Relaxed crystal structures

MgGe4V2O12 (P1), relaxed in r2SCAN+U:
{"group": "P1", "cell": {"a": 5.447, "b": 6.728, "c": 6.856, "alpha": 79.92, "beta": 73.41, "gamma": 72.31}, "sites": [["Mg", "1a", 0, 0, 0], ["Ge", "1a", 0.015, 0.5361, 0.8825], ["Ge", "1a", 0.5063, 0.3515, 0.0747], ["Ge", "1a", 0.5114, 0.9056, 0.6636], ["Ge", "1a", 0.9801, 0.1095, 0.4798], ["V", "1a", 0.4961, 0.8162, 0.187], ["V", "1a", 0.9892, 0.6307, 0.3668], ["O", "1a", 0.0114, 0.3475, 0.3502], ["O", "1a", 0.0859, 0.9258, 0.2951], ["O", "1a", 0.1583, 0.0299, 0.6712], ["O", "1a", 0.3501, 0.4173, 0.8725], ["O", "1a", 0.3938, 0.544, 0.2454], ["O", "1a", 0.4079, 0.8481, 0.9273], ["O", "1a", 0.583, 0.084, 0.1442], ["O", "1a", 0.6043, 0.7594, 0.451], ["O", "1a", 0.6507, 0.1177, 0.6049], ["O", "1a", 0.8545, 0.332, 0.9607], ["O", "1a", 0.9045, 0.7121, 0.0718], ["O", "1a", 0.9379, 0.6733, 0.6617]]}

GdBiV2O8 (I-4m2), relaxed in r2SCAN+U:
{"group": "I-4m2", "cell": {"a": 7.262, "c": 6.393}, "sites": [["Gd", "2a", 0, 0, 0], ["Bi", "2c", 0, 0.5, 0.25], ["V", "2b", 0, 0, 0.5], ["V", "2d", 0, 0.5, 0.75], ["O", "8i", 0.1798, 0, 0.6728], ["O", "8i", 0.3169, 0, 0.081]]}
